NaCaBi (F-43m)

NaCaBi was built from NaCaP (F-43m; itself a constructed crystal) by replacing P by Bi.

VASP relaxed the cell in r2SCAN, with PBE PAW potentials (Na_pv, Ca_sv, Bi_d), a 450 eV cutoff, Gaussian smearing of 0.02 eV. That geometry also served for the hybrid HSE06 (VASP).

Computing times, on virtual CPUs of a shared Intel Xeon server
Method | k-points | One run
r2SCAN (VASP) | 7×7×7 | not given
mBEEF (VASP) | 7×7×7 | not given
MS2 (GPAW) | 7×7×7 | 71 s on 2 CPUs
MN15 (VASP) | 4×4×4 | not given
HSE06 (VASP) | 3×3×3 | not given
One run is the wall time to compute the 3-atom cell from scratch, at fixed geometry with those k-points, plus any analysis of its bands, orbitals and charges, which differs between methods. Semilocal runs correct the energies, forces and stresses of HSE06 (VASP) for a coarse k-mesh, and a single run's time leaves them out.

Spin-orbit coupling is left out of the gap, though the crystal holds Bi. A mobility here is the drift mobility that phonons alone allow, with no impurities, defects or alloy disorder; a Hall mobility can be 0.6 to 2 times that. It is from the Boltzmann equation at the r2SCAN geometry, with bands fitted to a separate HSE06 run and spin–orbit coupling added. The phonons and couplings are PBEsol's, as the program for them takes no meta-GGA. The phonons are adjusted to match the speeds of sound and zone-centre vibrations of r2SCAN (VASP), and PBEsol's permittivity is lowered by a rule tuned to measured ones. In tests with r2SCAN the mobility was 0.7 to 1.2 times the highest measured one for the purest crystals (Si, Ge, GaAs and InP). Across 33 crystals this ratio was typically 1.3, as it was with PBEsol, and between 0.8 and 5 in four cases out of five. A change of under about 10% can be numerical. The HSE06 k-mesh is coarse, which can put its gap about 0.05 eV off.

data_NaCaBi
_symmetry_space_group_name_H-M 'F-43m'
_symmetry_Int_Tables_number 216
_cell_length_a 7.482
_cell_length_b 7.482
_cell_length_c 7.482
_cell_angle_alpha 90
_cell_angle_beta 90
_cell_angle_gamma 90
loop_
_atom_site_label
_atom_site_fract_x
_atom_site_fract_y
_atom_site_fract_z
Na1 0 0 0
Bi1 0.25 0.25 0.25
Ca1 0 0 0.5

At 0 K, r2SCAN finds no imaginary vibration at the zone centre.

Property | Method and value
Band gap (eV) | r2SCAN gives 1.55, HSE06 gives 1.57
Formation energy (eV/atom) | r2SCAN gives −0.833
Volume per atom (Å³) | r2SCAN gives 34.90
Electron mobility at 300 K (mean over directions), in cm²/(V s) | r2SCAN gives 829

In r2SCAN the gap is nearly direct; the valence edge is mainly Bi p; the conduction edge is mainly Bi s. MN15 typically makes a semiconductor's gap 1.1 eV too wide. The hybrid MN15 in the program VASP disagrees on the band gap, giving 2.29 eV. All-electron LDA in the program Elk disagrees on the band gap, giving 0.96 eV.